Relaxed surfaces of ZnGaNi2 (Fm-3m)

Miller indices refer to the conventional cell with roughly a = 5.7 Å. A slab's termination, or an adsorbate's site, needn't be the most stable one. Unless it was free, the lattice is the bulk crystal's, which may come from another functional.

A (110) slab (5 Ga, 10 Ni and 5 Zn atoms), relaxed in RPBE:
20
Lattice="4.1466 0 0 0 5.8641 0 0 0 22.2731" pbc="T T F"
Zn 0 0 6.828
Ga 0 2.932 6.854
Ni 2.073 1.525 7.117
Ni 2.073 4.339 7.117
Ga 2.073 0 9.046
Ni 0 1.461 9.068
Zn 2.073 2.932 9.123
Ni 0 4.403 9.068
Zn 0 0 11.137
Ni 2.073 1.438 11.137
Ga 0 2.932 11.137
Ni 2.073 4.426 11.137
Ga 2.073 0 13.227
Ni 0 1.461 13.205
Zn 2.073 2.932 13.15
Ni 0 4.403 13.205
Ni 2.073 1.525 15.156
Ni 2.073 4.339 15.156
Zn 0 0 15.445
Ga 0 2.932 15.419

A (110) slab with H added as an adsorbate (10 Ga, 1 H, 20 Ni and 10 Zn atoms), relaxed in RPBE with the first 24 atoms held:
41
Lattice="4.1466 5.8641 0 -4.1466 5.8641 0 0 0 22.2731" pbc="T T F"
Zn 0 0 5.578
Ga 0 2.932 5.604
Zn 0 5.864 5.578
Ga 0 8.796 5.604
Ni -2.073 4.339 5.867
Ni 2.073 4.339 5.867
Ni -2.073 7.389 5.867
Ni 2.073 7.389 5.867
Ni 0 1.461 7.818
Ni 0 4.403 7.818
Ga -2.073 5.864 7.796
Ga 2.073 5.864 7.796
Ni 0 7.326 7.818
Ni 0 10.267 7.818
Zn -2.073 2.932 7.873
Zn 2.073 2.932 7.873
Zn 0 0 9.887
Ga 0 2.932 9.887
Ni -2.073 4.426 9.887
Ni 2.073 4.426 9.887
Zn 0 5.864 9.887
Ni -2.073 7.302 9.887
Ni 2.073 7.302 9.887
Ga 0 8.796 9.887
Zn -2.075 2.972 11.919
Ga -2.075 5.864 11.928
Zn -2.075 8.756 11.919
Ni -0.016 1.453 11.951
Ni 0.013 4.411 11.95
Ga 2.071 5.864 11.989
Ni 0.013 7.317 11.95
Ni -0.016 10.275 11.951
Ni 2.066 4.283 13.903
Ni 2.066 7.444 13.903
Ni -2.081 4.46 13.954
Ni -2.081 7.267 13.954
Ga -0.006 2.931 14.139
Ga -0.007 8.796 14.139
Zn 0.082 5.864 14.184
Zn 4.051 5.864 14.182
H -2.028 5.864 14.887

A (110) slab with CH3 added as an adsorbate (1 C, 10 Ga, 3 H, 20 Ni and 10 Zn atoms), relaxed in RPBE with the first 24 atoms held:
44
Lattice="4.1466 5.8641 0 -4.1466 5.8641 0 0 0 22.2731" pbc="T T F"
Zn 0 0 5.578
Ga 0 2.932 5.604
Zn 0 5.864 5.578
Ga 0 8.796 5.604
Ni -2.073 4.339 5.867
Ni 2.073 4.339 5.867
Ni -2.073 7.389 5.867
Ni 2.073 7.389 5.867
Ni 0 1.461 7.818
Ni 0 4.403 7.818
Ga -2.073 5.864 7.796
Ga 2.073 5.864 7.796
Ni 0 7.326 7.818
Ni 0 10.267 7.818
Zn -2.073 2.932 7.873
Zn 2.073 2.932 7.873
Zn 0 0 9.887
Ga 0 2.932 9.887
Ni -2.073 4.426 9.887
Ni 2.073 4.426 9.887
Zn 0 5.864 9.887
Ni -2.073 7.302 9.887
Ni 2.073 7.302 9.887
Ga 0 8.796 9.887
Ni -0.034 7.325 11.947
Zn 2.04 8.804 11.879
Ni -0.04 10.271 11.948
Ni -0.032 1.461 11.953
Zn 2.039 2.89 11.955
Ni -0.037 4.406 11.95
Ga -2.108 5.892 11.999
Ga 2.039 5.863 11.954
Ni -2.144 4.34 13.879
Ni 2.001 4.374 13.887
Ni 2.002 7.395 13.876
Ga -0.082 2.935 14.104
Zn -0.037 5.864 14.141
Zn 4.041 5.867 14.145
Ga -0.059 8.805 14.097
Ni -2.146 7.331 14.165
C -2.056 7.1 16.176
H -2.707 6.293 16.534
H -1.037 6.898 16.535
H -2.391 8.055 16.601

A (110) slab with CH3 added as an adsorbate (1 C, 10 Ga, 3 H, 20 Ni and 10 Zn atoms), relaxed in RPBE with the first 24 atoms held:
44
Lattice="4.1466 5.8641 0 -4.1466 5.8641 0 0 0 22.2731" pbc="T T F"
Zn 0 0 5.578
Ga 0 2.932 5.604
Zn 0 5.864 5.578
Ga 0 8.796 5.604
Ni -2.073 4.339 5.867
Ni 2.073 4.339 5.867
Ni -2.073 7.389 5.867
Ni 2.073 7.389 5.867
Ni 0 1.461 7.818
Ni 0 4.403 7.818
Ga -2.073 5.864 7.796
Ga 2.073 5.864 7.796
Ni 0 7.326 7.818
Ni 0 10.267 7.818
Zn -2.073 2.932 7.873
Zn 2.073 2.932 7.873
Zn 0 0 9.887
Ga 0 2.932 9.887
Ni -2.073 4.426 9.887
Ni 2.073 4.426 9.887
Zn 0 5.864 9.887
Ni -2.073 7.302 9.887
Ni 2.073 7.302 9.887
Ga 0 8.796 9.887
Ni 0.026 1.46 11.939
Zn -2.024 3.009 11.936
Zn -2.024 8.719 11.936
Ni 0.026 10.268 11.939
Ni 0.075 4.407 11.951
Ga -2.025 5.864 11.954
Ga 2.131 5.864 11.974
Ni 0.075 7.322 11.951
Ni 2.218 4.268 13.883
Ni 2.218 7.46 13.883
Ni -1.907 4.523 14.028
Ni -1.907 7.205 14.028
Ga 0.139 2.939 14.098
Zn -4.12 5.864 14.115
Zn 0.285 5.864 14.112
Ga 0.139 8.789 14.098
C -2.366 5.864 15.757
H -1.821 4.979 16.139
H -1.821 6.749 16.139
H -3.342 5.864 16.272

A (110) slab with CH3 added as an adsorbate (1 C, 10 Ga, 3 H, 20 Ni and 10 Zn atoms), relaxed in RPBE with the first 24 atoms held:
44
Lattice="4.1466 5.8641 0 -4.1466 5.8641 0 0 0 22.2731" pbc="T T F"
Zn 0 0 5.578
Ga 0 2.932 5.604
Zn 0 5.864 5.578
Ga 0 8.796 5.604
Ni -2.073 4.339 5.867
Ni 2.073 4.339 5.867
Ni -2.073 7.389 5.867
Ni 2.073 7.389 5.867
Ni 0 1.461 7.818
Ni 0 4.403 7.818
Ga -2.073 5.864 7.796
Ga 2.073 5.864 7.796
Ni 0 7.326 7.818
Ni 0 10.267 7.818
Zn -2.073 2.932 7.873
Zn 2.073 2.932 7.873
Zn 0 0 9.887
Ga 0 2.932 9.887
Ni -2.073 4.426 9.887
Ni 2.073 4.426 9.887
Zn 0 5.864 9.887
Ni -2.073 7.302 9.887
Ni 2.073 7.302 9.887
Ga 0 8.796 9.887
Ga -2.073 5.865 11.939
Ga 2.073 5.864 11.939
Ni 0.001 7.324 11.918
Zn -2.064 8.796 11.891
Zn 2.064 8.796 11.891
Ni 0.001 10.268 11.918
Ni 0 1.513 12.064
Ni 0 4.351 12.064
Ni -2.083 4.366 13.861
Ni 2.082 4.365 13.861
Ni -2.065 7.363 13.861
Ni 2.064 7.362 13.861
Ga -0.001 8.796 14.117
Zn -0.002 5.888 14.156
Zn -0.002 11.705 14.156
Ga -0.001 2.932 14.495
C 0.02 2.932 16.554
H 0.546 2.035 16.902
H -1.013 2.932 16.921
H 0.546 3.829 16.902
